Relaxed structures from a DFT study of interstitial H in amorphous Ga-Zn oxide (Ga:Zn = 1:1)

They can include metastable forms and reference structures, such as a clean host or a free molecule. Learned potentials proposed many of the starting structures, and made any amorphous part.

A periodic cell (Ga36HO90Zn36, charge +1), relaxed in r2SCAN:
163
Lattice="12.7133 0 0 0 12.7133 0 0 0 12.7133" pbc="T T T"
Zn 3.666 8.998 0.031
O 2.936 1.523 0.127
Zn 2.647 12.168 0.12
Ga 6.952 9.333 0.204
O 9.681 3.598 0.423
Ga 4.496 6.07 0.41
O 5.255 9.889 0.546
O 8.033 10.772 0.57
O 12.513 9.097 0.725
Zn 5.003 1.809 0.846
Ga 1.431 2.354 0.824
O 3.024 5.006 0.818
O 0.397 6.44 0.762
O 5.799 12.653 1.007
O 7.049 2.534 1.093
Zn 12.377 12.336 1.097
Ga 7.702 12.509 1.149
O 7.501 7.974 1.304
O 10.742 11.38 1.45
O 0.087 1.373 1.521
Ga 6.382 4.174 1.509
O 2.991 8.128 1.65
Zn 9.321 8.273 1.665
Zn 9.591 4.891 1.832
Zn 1.16 7.903 1.827
O 3.179 11.379 1.842
Ga 5.002 11.148 1.886
O 10.405 6.655 1.993
O 4.82 3.319 2.203
O 5.145 6.348 2.171
Ga 11.757 9.862 2.325
O 1.77 3.147 2.447
O 0.252 11.17 2.64
Ga 3.148 4.288 2.723
O 7.607 4.943 2.667
Zn 6.959 6.843 2.73
O 8.216 0.015 2.867
Ga 3.822 7.332 3.063
O 10.039 9.473 3.057
Zn 9.853 11.777 3.228
O 12.604 8.308 3.307
O 6.046 10.77 3.317
Ga 1.927 11.31 3.258
Zn 0.773 1.619 3.417
O 9.918 3.938 3.503
Ga 11.469 6.822 3.49
O 2.752 5.919 3.566
O 12.494 5.329 3.764
Ga 5.165 2.483 3.903
O 1.902 0.225 4.042
O 4.956 0.711 4.056
Zn 6.681 12.483 4.062
Ga 8.22 3.803 4.177
O 4.541 8.409 4.333
O 2.042 9.777 4.316
Ga 11.509 3.938 4.404
O 7.596 7.665 4.45
Zn 6.332 9.236 4.378
O 6.865 2.65 4.533
O 3.785 3.528 4.487
O 12.232 2.324 4.669
Zn 9.473 8.634 4.724
Zn 1.385 5.621 4.857
O 10.547 12.216 4.946
O 10.706 7.201 5.122
Zn 3.386 0.318 5.208
Zn 0.486 8.908 5.155
Ga 3.525 9.617 5.334
Zn 10.865 1.255 5.579
O 8.188 4.931 5.687
O 9.22 2.437 5.816
O 3.894 11.294 5.893
Ga 7.476 6.601 5.98
O 0.913 7.106 6.117
O 7.064 12.437 6.066
Zn 7.49 1.629 6.202
Ga 3.067 3.333 6.157
O 1.502 4.226 6.17
O 9.499 9.784 6.234
O 11.234 4.521 6.253
O 6.292 9.605 6.314
Zn 11.139 10.99 6.271
Zn 11.688 6.448 6.589
O 2.911 1.575 6.661
Ga 9.509 4.017 6.693
O 5.705 6.614 6.712
O 12.666 9.919 6.689
Zn 8.133 11.016 6.773
Zn 5.519 11.443 6.833
O 3.476 8.564 6.929
Zn 0.066 3.325 7.085
O 4.465 3.802 7.321
Ga 5.332 8.398 7.3
O 11.547 1.869 7.388
O 8.405 7.006 7.49
Ga 2.148 7.372 7.463
Zn 9.095 8.721 7.847
Ga 4.922 5.443 7.939
O 6.961 2.344 7.957
O 10.827 11.823 8.124
Zn 0.971 10.319 8.249
Zn 5.102 2.243 8.272
Zn 2.26 1.081 8.357
O 3.151 6.041 8.357
O 9.171 4.183 8.507
O 11.614 6.285 8.563
O 8.189 10.299 8.599
Ga 10.914 0.857 8.741
O 5.19 11.008 8.695
O 1.191 8.239 8.799
O 1.056 3.658 8.868
Zn 7.811 5.884 8.948
O 2.054 11.812 8.858
O 5.799 8.478 9.036
O 4.114 0.982 9.241
Ga 8.222 2.662 9.229
O 10.498 8.825 9.284
Ga 12.119 7.867 9.361
O 9.167 1.083 9.467
Ga 2.446 4.684 9.519
O 5.996 5.492 9.474
Ga 10.813 10.65 9.519
Ga 3.803 11.813 9.522
Ga 10.529 5.186 9.631
Ga 6.666 10.135 9.61
O 12.612 10.549 10.046
O 12.011 1.044 10.188
Ga 0.217 2.69 10.236
O 1.769 1.514 10.301
O 3.801 3.668 10.262
O 11.296 3.676 10.316
O 9.138 6.27 10.262
Zn 5.745 7.312 10.527
Zn 0.713 12.43 10.466
O 6.962 11.736 10.646
Zn 2.011 7.655 10.677
Ga 8.598 12.53 10.753
Ga 3.511 1.888 10.937
O 7.672 3.243 10.858
O 1.808 5.786 10.862
Zn 9.082 8.102 10.867
Zn 5.739 3.865 10.983
O 9.95 11.327 10.961
O 12.592 8.026 11.117
O 7.226 8.803 11.125
O 3.859 11.927 11.339
O 2.274 9.318 11.502
O 5.268 1.891 11.607
Zn 5.636 12.629 11.654
O 4.356 7.311 11.811
Ga 0.532 9.851 11.774
H 10.004 5.901 11.859
O 10.97 5.833 11.956
O 0.614 3.536 12.241
Zn 11.327 3.868 12.28
O 0.813 11.676 12.311
O 8.492 0.722 12.395
Ga 8.304 2.582 12.487
O 10.062 8.516 12.496
O 5.889 4.95 12.628
Ga 1.448 5.251 12.594
Ga 11.685 7.435 12.68
Zn 9.878 10.511 12.705

A periodic cell (Ga36HO90Zn36, charge +1), relaxed in HSE06:
163
Lattice="12.7133 0 0 0 12.7133 0 0 0 12.7133" pbc="T T T"
Zn 3.669 8.968 0.045
O 2.93 1.53 0.116
Zn 2.653 12.174 0.122
Ga 6.949 9.328 0.203
O 9.692 3.564 0.433
Ga 4.504 6.059 0.424
O 5.255 9.886 0.541
O 8.025 10.769 0.562
O 0.401 6.447 0.745
O 12.507 9.1 0.709
Zn 5 1.801 0.842
Ga 1.432 2.359 0.822
O 3.025 5.01 0.827
O 5.799 12.646 1.002
O 7.049 2.526 1.083
Zn 12.383 12.333 1.094
Ga 7.697 12.5 1.145
O 7.5 7.978 1.306
O 0.098 1.369 1.516
Ga 6.385 4.157 1.51
O 10.744 11.383 1.453
O 2.985 8.131 1.674
Zn 9.327 8.248 1.653
Zn 9.601 4.865 1.835
Zn 1.151 7.905 1.817
O 3.183 11.386 1.845
Ga 5.001 11.141 1.877
O 10.382 6.633 2.029
O 4.828 3.312 2.208
O 5.142 6.35 2.179
Ga 11.754 9.858 2.316
O 1.784 3.141 2.442
O 0.262 11.151 2.617
Ga 3.157 4.281 2.725
O 7.599 4.935 2.665
Zn 6.961 6.838 2.724
O 8.206 0.005 2.859
O 10.048 9.454 3.039
Ga 3.817 7.322 3.071
Zn 9.866 11.816 3.223
O 12.601 8.307 3.3
O 6.034 10.761 3.312
Ga 1.925 11.307 3.253
Zn 0.772 1.62 3.412
O 9.903 3.925 3.521
Ga 11.463 6.831 3.496
O 2.762 5.903 3.572
O 12.477 5.335 3.78
Ga 5.175 2.487 3.909
O 1.892 0.216 4.04
O 4.959 0.723 4.058
Zn 6.67 12.469 4.059
Ga 8.203 3.824 4.176
O 4.523 8.403 4.341
O 2.041 9.786 4.32
Ga 11.497 3.94 4.408
Zn 6.31 9.23 4.386
O 6.869 2.66 4.543
O 3.798 3.529 4.488
O 7.585 7.662 4.455
O 12.228 2.335 4.657
Zn 9.474 8.638 4.714
Zn 1.383 5.611 4.852
O 10.579 12.225 4.936
O 10.714 7.216 5.128
Zn 3.381 0.32 5.198
Zn 0.491 8.907 5.152
Ga 3.518 9.618 5.336
Zn 10.88 1.262 5.583
O 8.184 4.937 5.692
O 9.225 2.422 5.855
O 3.89 11.293 5.883
Ga 7.468 6.607 5.986
O 0.924 7.102 6.116
O 7.057 12.433 6.064
Zn 7.491 1.624 6.212
Ga 3.081 3.339 6.154
O 1.513 4.217 6.165
O 9.491 9.794 6.221
O 11.225 4.516 6.256
O 6.277 9.604 6.319
Zn 11.132 10.997 6.277
Zn 11.7 6.44 6.576
O 2.936 1.585 6.66
Ga 9.501 4.014 6.689
O 5.703 6.625 6.725
O 12.671 9.931 6.681
Zn 8.116 11.008 6.776
Zn 5.505 11.442 6.832
O 3.47 8.566 6.93
Zn 0.074 3.33 7.087
O 4.469 3.821 7.319
Ga 5.322 8.404 7.311
O 11.585 1.849 7.395
O 8.388 7.017 7.495
Ga 2.149 7.372 7.462
Zn 9.101 8.729 7.834
Ga 4.921 5.455 7.947
O 6.956 2.328 7.973
O 10.829 11.825 8.138
Zn 0.966 10.328 8.244
Zn 2.268 1.07 8.346
Zn 5.09 2.257 8.269
O 3.15 6.044 8.358
O 9.169 4.176 8.505
O 11.603 6.293 8.553
O 8.173 10.289 8.594
Ga 10.921 0.858 8.745
O 5.188 11.025 8.7
O 1.181 8.233 8.789
O 1.059 3.675 8.877
O 2.056 11.816 8.857
Zn 7.824 5.886 8.955
O 5.765 8.499 9.049
O 4.111 0.985 9.242
Ga 8.22 2.653 9.231
Ga 12.109 7.87 9.349
O 10.502 8.835 9.274
O 9.175 1.084 9.471
Ga 2.453 4.688 9.525
O 6.003 5.51 9.472
Ga 10.822 10.652 9.528
Ga 3.801 11.822 9.523
Ga 10.529 5.176 9.598
Ga 6.657 10.141 9.606
O 12.616 10.549 10.051
O 12.014 1.059 10.19
Ga 0.223 2.699 10.233
O 3.81 3.665 10.247
O 1.769 1.526 10.291
O 11.312 3.699 10.313
O 9.162 6.263 10.267
Zn 5.74 7.321 10.531
Zn 0.714 12.442 10.468
O 6.965 11.738 10.638
Zn 1.983 7.659 10.661
Ga 8.6 12.527 10.75
Ga 3.508 1.89 10.93
O 7.678 3.23 10.861
O 1.836 5.786 10.874
Zn 9.079 8.102 10.875
Zn 5.744 3.858 10.999
O 9.947 11.323 10.959
O 12.587 8.025 11.099
O 7.225 8.799 11.125
O 3.857 11.933 11.334
O 2.27 9.301 11.519
O 5.26 1.89 11.606
Zn 5.635 12.628 11.648
H 10.008 5.921 11.805
O 4.377 7.302 11.836
Ga 0.542 9.857 11.775
O 10.953 5.837 12.007
O 0.619 3.543 12.246
Zn 11.322 3.88 12.272
O 0.819 11.678 12.303
O 8.487 0.713 12.392
Ga 8.311 2.569 12.489
O 10.069 8.519 12.495
O 5.89 4.939 12.642
Ga 1.456 5.252 12.596
Ga 11.693 7.441 12.659
Zn 9.872 10.518 12.711

A periodic cell (Ga36HO90Zn36, net moment 1 μB), relaxed in r2SCAN:
163
Lattice="12.7133 0 0 0 12.7133 0 0 0 12.7133" pbc="T T T"
Zn 3.645 9.011 0.006
O 2.921 1.509 0.14
Zn 2.634 12.163 0.085
H 8.736 5.82 0.256
Ga 4.381 6.075 0.344
Ga 6.894 9.223 0.385
O 7.992 10.704 0.431
O 9.654 3.491 0.451
O 5.21 9.864 0.596
O 12.533 9.103 0.715
Zn 5.004 1.796 0.847
Ga 1.395 2.329 0.814
O 2.937 4.995 0.789
O 0.382 6.456 0.83
O 5.785 12.623 0.988
O 6.987 2.575 1.06
Zn 12.307 12.306 1.073
Ga 7.694 12.409 1.085
O 10.7 11.283 1.368
O 0.055 1.334 1.507
Ga 6.302 4.218 1.475
O 2.999 8.077 1.602
Zn 9.465 4.938 1.734
Zn 1.163 7.932 1.828
O 3.131 11.403 1.838
O 7.462 8.284 1.852
Zn 9.345 8.282 1.858
Ga 4.948 11.154 1.903
O 5.134 6.327 2.092
O 4.761 3.332 2.176
O 10.322 6.625 2.155
Ga 11.759 9.845 2.303
O 1.725 3.12 2.441
Ga 3.086 4.284 2.688
O 7.534 4.915 2.677
O 0.196 11.193 2.671
Zn 6.933 6.773 2.835
O 8.217 12.662 2.792
Ga 3.826 7.303 3.026
O 10.084 9.539 3.179
Zn 9.825 11.675 3.223
O 12.598 8.293 3.3
O 5.978 10.784 3.344
Ga 1.887 11.308 3.268
Zn 0.715 1.597 3.398
O 9.894 3.986 3.417
Ga 11.493 6.794 3.547
O 2.743 5.909 3.563
O 12.513 5.3 3.782
Ga 5.132 2.505 3.87
O 4.927 0.727 3.998
Zn 6.671 12.514 3.973
O 1.845 0.221 4.072
Ga 8.233 3.781 4.183
O 2.065 9.717 4.235
O 4.573 8.362 4.291
Zn 6.373 9.204 4.32
Ga 11.458 3.939 4.373
O 6.827 2.658 4.496
O 3.746 3.528 4.471
O 7.608 7.641 4.543
O 12.17 2.318 4.636
Zn 9.476 8.579 4.791
Zn 1.385 5.619 4.883
O 10.47 12.206 4.947
Zn 0.493 8.896 5.134
Zn 3.366 0.347 5.177
O 10.787 7.225 5.193
Ga 3.549 9.578 5.272
Zn 10.813 1.245 5.54
O 9.177 2.475 5.676
O 8.178 4.935 5.68
O 3.847 11.284 5.775
O 7.086 12.437 5.953
Zn 7.468 1.633 6.14
Ga 7.473 6.588 6.057
O 0.934 7.109 6.138
Ga 3.068 3.361 6.154
O 1.475 4.193 6.174
O 11.193 4.527 6.235
O 9.51 9.775 6.248
O 6.268 9.625 6.289
Zn 11.141 10.978 6.256
O 0.045 10.021 6.598
Zn 5.503 11.491 6.623
O 3.058 1.594 6.705
Ga 9.485 3.981 6.708
Zn 11.666 6.433 6.688
Zn 8.179 11.046 6.664
O 5.7 6.659 6.798
O 3.516 8.58 6.91
Zn 12.706 3.361 7.101
O 4.464 3.849 7.312
O 11.413 1.938 7.354
Ga 5.361 8.447 7.356
Ga 2.178 7.41 7.463
O 8.389 7.023 7.551
O 6.876 2.134 7.921
Zn 9.09 8.733 7.922
Ga 4.904 5.466 7.992
Zn 5.007 2.167 8.115
O 10.841 11.871 8.079
Zn 0.983 10.372 8.209
Zn 2.207 1.191 8.383
O 8.972 4.071 8.44
O 3.129 6.057 8.389
O 8.171 10.389 8.525
O 5.119 11.201 8.512
O 11.738 6.278 8.649
Ga 10.863 0.889 8.718
O 1.287 8.313 8.803
O 2.025 11.904 8.792
O 1.061 3.585 8.852
Zn 7.882 5.738 8.929
O 10.732 8.934 8.928
O 5.787 8.652 9.137
Ga 8.125 2.587 9.185
O 4.046 1.059 9.287
Ga 12.21 7.939 9.313
Ga 6.564 10.373 9.351
O 9.115 1.032 9.459
Ga 2.379 4.702 9.532
O 5.999 5.525 9.495
Ga 10.869 10.673 9.457
Ga 3.75 11.899 9.477
Ga 10.783 5.378 10.013
O 12.658 10.616 10.018
O 11.982 1.033 10.147
O 9.153 6.203 10.225
Ga 0.169 2.685 10.266
O 11.247 3.613 10.287
O 3.737 3.729 10.32
O 1.725 1.529 10.364
Zn 0.693 12.45 10.46
Zn 5.755 7.306 10.565
O 6.913 11.694 10.624
Zn 2.148 7.649 10.688
Ga 8.588 12.453 10.724
O 7.599 3.192 10.825
O 1.672 5.802 10.838
O 9.942 11.249 10.916
Ga 3.472 1.949 10.963
Zn 5.704 3.878 10.951
O 12.564 8.136 11.093
O 3.852 11.866 11.298
O 2.273 9.354 11.485
O 5.232 1.886 11.61
O 7.148 8.138 11.64
Zn 5.595 12.631 11.639
O 4.154 7.267 11.688
O 11.245 5.788 11.799
Zn 8.779 7.137 11.788
Ga 0.531 9.868 11.752
O 0.578 3.507 12.246
O 8.423 0.681 12.347
Zn 11.259 3.884 12.282
O 0.794 11.689 12.313
Ga 8.237 2.546 12.451
O 5.81 4.978 12.584
Ga 1.335 5.251 12.575
Ga 11.726 7.393 12.609
Zn 9.841 10.344 12.621
O 10.034 8.349 12.677

A periodic cell (Ga36HO90Zn36, net moment 1 μB), relaxed in HSE06:
163
Lattice="12.7133 0 0 0 12.7133 0 0 0 12.7133" pbc="T T T"
O 2.899 1.525 0.121
Zn 3.654 8.96 0.065
Zn 2.641 12.172 0.129
Ga 6.894 9.337 0.267
O 9.652 3.566 0.417
Ga 4.45 6.039 0.415
O 5.211 9.873 0.629
O 8.017 10.746 0.575
O 12.496 9.108 0.696
Zn 4.98 1.787 0.847
Ga 1.395 2.355 0.819
O 2.968 5.005 0.831
O 0.378 6.468 0.781
O 5.787 12.635 1.01
O 7.027 2.512 1.075
Zn 12.345 12.324 1.097
Ga 7.689 12.483 1.142
O 7.51 7.96 1.313
O 10.717 11.347 1.425
O 0.077 1.353 1.528
Ga 6.361 4.14 1.506
O 2.961 8.114 1.682
Zn 9.336 8.23 1.723
Zn 9.548 4.845 1.833
Zn 1.123 7.937 1.809
Ga 4.965 11.168 1.923
O 3.151 11.42 1.878
O 10.335 6.59 2.084
O 4.798 3.304 2.202
O 5.12 6.342 2.16
Ga 11.737 9.847 2.299
O 1.756 3.124 2.445
O 0.224 11.156 2.639
Ga 3.121 4.27 2.722
O 7.569 4.898 2.674
Zn 6.949 6.8 2.718
O 8.203 12.705 2.854
Ga 3.799 7.303 3.07
O 10.037 9.468 3.074
Zn 9.847 11.767 3.225
O 12.576 8.302 3.301
O 6.028 10.756 3.326
Ga 1.886 11.313 3.281
Zn 0.746 1.611 3.419
O 9.895 3.891 3.501
Ga 11.461 6.807 3.51
O 2.76 5.882 3.604
O 12.474 5.313 3.795
Ga 5.147 2.464 3.894
O 4.935 0.693 4.012
O 1.854 0.212 4.095
Zn 6.671 12.462 4.062
Ga 8.213 3.752 4.198
O 4.524 8.393 4.32
O 2.039 9.767 4.304
Ga 11.47 3.931 4.42
O 7.576 7.649 4.431
Zn 6.312 9.215 4.381
O 6.835 2.621 4.534
O 3.762 3.49 4.481
O 12.202 2.324 4.66
Zn 9.48 8.622 4.75
Zn 1.363 5.604 4.881
O 10.563 12.215 4.928
Zn 3.384 0.309 5.197
O 10.74 7.218 5.154
Zn 0.476 8.899 5.151
Ga 3.519 9.604 5.319
Zn 10.853 1.251 5.575
O 8.17 4.919 5.665
O 9.182 2.43 5.778
O 3.889 11.279 5.869
Ga 7.455 6.584 5.956
O 0.917 7.099 6.137
O 7.046 12.392 6.05
Zn 7.477 1.584 6.204
Ga 3.065 3.335 6.157
O 1.484 4.181 6.174
O 9.477 9.784 6.236
O 11.183 4.518 6.263
O 6.272 9.592 6.316
Zn 11.105 10.988 6.291
O 0.001 9.998 6.634
O 3.045 1.576 6.707
Ga 9.468 3.983 6.715
Zn 11.645 6.435 6.651
O 5.688 6.606 6.715
Zn 8.08 10.951 6.793
Zn 5.492 11.425 6.842
O 3.493 8.552 6.904
Zn 0.011 3.378 7.144
O 4.456 3.826 7.311
Ga 5.337 8.382 7.311
O 11.499 1.898 7.39
O 8.361 7.019 7.449
Ga 2.168 7.38 7.457
Zn 9.118 8.686 7.895
O 6.877 2.157 7.965
Ga 4.913 5.448 7.956
O 10.817 11.874 8.12
Zn 5.007 2.177 8.165
Zn 0.977 10.363 8.219
Zn 2.257 1.07 8.366
O 3.141 6.039 8.365
O 8.975 4.095 8.453
O 11.698 6.304 8.622
O 8.148 10.249 8.613
O 5.19 11.037 8.712
Ga 10.876 0.895 8.751
O 1.272 8.293 8.787
O 2.075 11.831 8.834
O 1.035 3.681 8.896
Zn 7.861 5.757 8.851
O 10.708 8.937 8.98
O 5.718 8.496 9.064
Ga 8.137 2.607 9.206
O 4.085 0.983 9.29
Ga 12.192 7.942 9.294
O 9.127 1.056 9.479
Ga 2.419 4.706 9.544
O 6.001 5.501 9.466
Ga 10.856 10.677 9.492
Ga 3.795 11.817 9.543
Ga 6.641 10.108 9.627
Ga 10.733 5.407 9.985
O 12.65 10.624 10.042
O 9.13 6.333 10.123
O 11.983 1.062 10.187
O 1.733 1.536 10.297
Ga 0.168 2.714 10.253
O 11.238 3.65 10.27
O 3.765 3.685 10.286
Zn 5.708 7.279 10.526
Zn 0.69 12.469 10.481
Zn 2.028 7.688 10.671
O 6.955 11.684 10.684
Ga 8.591 12.486 10.748
Ga 3.473 1.908 10.943
O 7.611 3.182 10.85
O 1.802 5.816 10.882
O 9.949 11.289 10.94
Zn 5.712 3.847 10.98
O 12.61 8.13 11.066
O 7.11 8.732 11.216
Zn 8.77 7.653 11.386
O 3.857 11.891 11.356
O 2.283 9.337 11.535
O 5.224 1.879 11.62
Zn 5.62 12.632 11.643
O 11.203 5.835 11.744
O 4.314 7.28 11.822
Ga 0.544 9.885 11.767
H 8.115 6.042 12.139
O 0.596 3.536 12.246
Zn 11.262 3.942 12.25
O 0.808 11.698 12.322
O 8.47 0.692 12.387
Ga 8.282 2.553 12.467
O 5.846 4.923 12.639
Ga 1.386 5.261 12.593
Ga 11.71 7.405 12.56
O 10.058 8.452 12.556
Zn 9.852 10.455 12.674

A periodic cell (Ga36HO90Zn36, charge -1), relaxed in r2SCAN:
163
Lattice="12.7133 0 0 0 12.7133 0 0 0 12.7133" pbc="T T T"
Zn 3.648 9.022 0.001
O 2.929 1.512 0.123
Zn 2.632 12.169 0.075
Ga 4.346 6.072 0.317
Ga 6.893 9.211 0.396
O 7.987 10.698 0.406
O 9.714 3.391 0.493
H 8.432 5.854 0.479
O 5.208 9.875 0.599
O 12.526 9.116 0.716
Zn 5.032 1.81 0.833
Ga 1.404 2.331 0.801
O 2.9 5.005 0.78
O 0.378 6.48 0.835
O 5.79 12.627 0.984
O 6.99 2.598 1.051
Zn 12.288 12.304 1.063
Ga 7.701 12.391 1.08
O 10.685 11.28 1.352
O 0.077 1.321 1.496
Ga 6.301 4.244 1.458
O 2.991 8.108 1.602
Zn 9.429 4.961 1.673
Zn 1.156 7.958 1.813
O 3.123 11.422 1.832
Zn 9.329 8.242 1.853
Ga 4.941 11.166 1.901
O 5.128 6.36 2.041
O 7.436 8.386 1.954
O 10.371 6.637 2.149
O 4.759 3.337 2.166
Ga 11.746 9.846 2.299
O 1.729 3.117 2.432
Ga 3.085 4.288 2.672
O 0.181 11.2 2.672
O 7.433 4.905 2.762
Zn 6.952 6.776 2.797
O 8.209 12.642 2.792
Ga 3.831 7.311 3.006
O 10.079 9.538 3.174
Zn 9.823 11.662 3.224
O 12.614 8.312 3.308
Ga 1.875 11.319 3.261
Zn 0.706 1.605 3.389
O 9.856 4.027 3.43
O 5.933 10.801 3.369
Ga 11.515 6.805 3.541
O 2.758 5.911 3.556
O 12.518 5.299 3.797
Ga 5.144 2.518 3.861
O 4.918 0.74 3.982
Zn 6.661 12.525 3.974
O 1.835 0.229 4.073
Ga 8.201 3.802 4.183
O 2.082 9.734 4.229
O 4.585 8.36 4.279
Zn 6.397 9.189 4.266
Ga 11.425 3.952 4.364
O 6.837 2.625 4.512
O 3.755 3.536 4.467
O 7.625 7.63 4.55
O 12.152 2.332 4.611
Zn 9.485 8.57 4.783
Zn 1.395 5.622 4.878
O 10.482 12.207 4.941
Zn 0.509 8.907 5.131
Zn 3.367 0.353 5.164
O 10.809 7.232 5.195
Ga 3.572 9.589 5.256
Zn 10.826 1.245 5.544
O 9.192 2.454 5.724
O 8.154 4.916 5.71
O 3.84 11.296 5.786
O 7.085 12.431 5.953
Ga 7.477 6.586 6.061
O 0.955 7.116 6.133
Zn 7.484 1.621 6.162
Ga 3.082 3.367 6.151
O 1.49 4.202 6.176
O 11.189 4.525 6.242
O 9.516 9.77 6.241
O 6.269 9.627 6.263
Zn 11.14 10.978 6.256
O 0.061 10.041 6.586
Zn 8.156 11.01 6.647
Zn 5.502 11.492 6.621
O 3.058 1.6 6.696
Ga 9.478 3.983 6.719
Zn 11.669 6.434 6.693
O 5.703 6.662 6.796
O 3.528 8.588 6.899
Zn 0.002 3.375 7.1
O 4.483 3.854 7.306
Ga 5.372 8.452 7.345
O 11.479 1.909 7.353
Ga 2.193 7.417 7.46
O 8.396 7.023 7.551
O 6.886 2.126 7.944
Zn 9.111 8.722 7.926
Ga 4.923 5.469 7.999
Zn 5.019 2.179 8.127
O 10.852 11.874 8.081
Zn 0.983 10.368 8.209
Zn 2.211 1.185 8.369
O 3.144 6.059 8.385
O 8.977 4.077 8.454
O 8.174 10.374 8.516
O 5.126 11.188 8.51
O 11.759 6.273 8.646
Ga 10.881 0.892 8.722
O 1.072 3.59 8.849
O 1.3 8.313 8.807
O 2.034 11.899 8.784
O 10.772 8.948 8.881
Zn 7.921 5.769 8.973
O 5.79 8.646 9.13
Ga 8.142 2.591 9.2
O 4.053 1.052 9.274
Ga 12.218 7.928 9.322
Ga 6.573 10.36 9.353
O 9.132 1.032 9.462
Ga 2.388 4.706 9.529
O 6.018 5.527 9.498
Ga 10.879 10.672 9.455
Ga 3.758 11.894 9.47
Ga 10.783 5.389 10.027
O 12.667 10.62 10.017
O 11.987 1.035 10.163
O 1.733 1.525 10.345
Ga 0.174 2.691 10.263
O 11.248 3.609 10.256
O 3.75 3.721 10.296
O 9.194 6.258 10.251
Zn 0.698 12.451 10.461
Zn 5.771 7.309 10.576
O 6.919 11.698 10.608
Zn 2.165 7.651 10.689
Ga 8.599 12.448 10.727
O 7.618 3.187 10.842
O 1.679 5.806 10.831
Zn 5.723 3.864 10.941
O 9.949 11.239 10.914
Ga 3.478 1.946 10.951
O 12.545 8.139 11.103
O 3.857 11.862 11.292
O 2.265 9.359 11.489
O 5.239 1.876 11.593
Zn 5.605 12.623 11.637
O 4.136 7.276 11.666
O 7.136 8.12 11.67
O 11.324 5.749 11.794
Ga 0.521 9.863 11.757
Zn 8.683 6.929 11.959
O 0.589 3.494 12.224
O 8.412 0.67 12.345
Zn 11.241 3.842 12.263
O 0.794 11.69 12.311
Ga 8.278 2.544 12.472
O 5.749 4.952 12.565
Ga 1.286 5.261 12.561
Ga 11.682 7.383 12.618
Zn 9.835 10.292 12.609
O 10.008 8.323 12.68
